Relaxed crystal structures

Ti2Mn3Al (P63/mmc), no spin, relaxed in r2SCAN:
{"group": "P6_3/mmc", "cell": {"a": 4.753, "c": 7.993}, "sites": [["Ti", "4f", "1/3", "2/3", 0.068], ["Al", "2a", 0, 0, 0], ["Mn", "6h", 0.8247, 0.6494, 0.25]]}

Ti3Mn5Al (C2/m), relaxed in r2SCAN:
{"group": "C2/m", "cell": {"a": 8.23, "b": 5.084, "c": 12.383, "beta": 91.06}, "sites": [["Ti", "4i", 0.163, 0, 0.789], ["Ti", "4i", 0.1644, 0, 0.542], ["Ti", "4i", 0.4942, 0, 0.875], ["Mn", "2a", 0, 0, 0], ["Mn", "2d", 0, 0.5, 0.5], ["Mn", "4e", 0.25, 0.25, 0], ["Mn", "4i", 0.3441, 0, 0.3376], ["Mn", "8j", 0.0938, 0.251, 0.3359], ["Al", "4i", 0.1718, 0, 0.1681]]}

Ti5Mn4Al (P4/mmm), relaxed in PBEsol:
{"group": "P4/mmm", "cell": {"a": 2.982, "c": 15.035}, "sites": [["Al", "1a", 0, 0, 0], ["Ti", "2h", 0.5, 0.5, 0.1186], ["Mn", "2g", 0, 0, 0.2043], ["Ti", "2h", 0.5, 0.5, 0.3063], ["Mn", "2g", 0, 0, 0.4029], ["Ti", "1d", 0.5, 0.5, 0.5]]}

Ti4Mn5Al (P4/m), relaxed in r2SCAN:
{"group": "P4/m", "cell": {"a": 6.877, "c": 3.073}, "sites": [["Al", "1a", 0, 0, 0], ["Ti", "4j", 0.3997, 0.2059, 0], ["Mn", "4k", 0.0964, 0.3055, 0.5], ["Mn", "1d", 0.5, 0.5, 0.5]]}

Ti4Mn4Al (R-3), relaxed in PBEsol:
{"group": "R-3", "cell": {"a": 7.256, "c": 15.438}, "sites": [["Al", "3a", 0, 0, 0], ["Al", "3b", 0, 0, 0.5], ["Ti", "6c", 0, 0, 0.3294], ["Ti", "18f", 0.3232, 0.0062, 0.1073], ["Mn", "6c", 0, 0, 0.1677], ["Mn", "18f", 0.3324, 0.0046, 0.6092]]}

Ti4Mn4Al (I4mm), relaxed in r2SCAN:
{"group": "I4mm", "cell": {"a": 3.046, "c": 27.431}, "sites": [["Al", "2a", 0, 0, 0], ["Mn", "2a", 0, 0, 0.1123], ["Mn", "2a", 0, 0, 0.2247], ["Mn", "2a", 0, 0, 0.3356], ["Mn", "2a", 0, 0, 0.4459], ["Ti", "2a", 0, 0, 0.5641], ["Ti", "2a", 0, 0, 0.6663], ["Ti", "2a", 0, 0, 0.7824], ["Ti", "2a", 0, 0, 0.8887]]}

Ti4Mn4Al (P3m1), relaxed in r2SCAN:
{"group": "P3m1", "cell": {"a": 4.296, "c": 7.949}, "sites": [["Al", "1a", 0, 0, 0.984], ["Mn", "1b", "1/3", "2/3", 0.0773], ["Ti", "1c", "2/3", "1/3", 0.2002], ["Mn", "1a", 0, 0, 0.3096], ["Ti", "1b", "1/3", "2/3", 0.4277], ["Mn", "1c", "2/3", "1/3", 0.52], ["Ti", "1a", 0, 0, 0.6372], ["Mn", "1b", "1/3", "2/3", 0.7525], ["Ti", "1c", "2/3", "1/3", 0.8385]]}
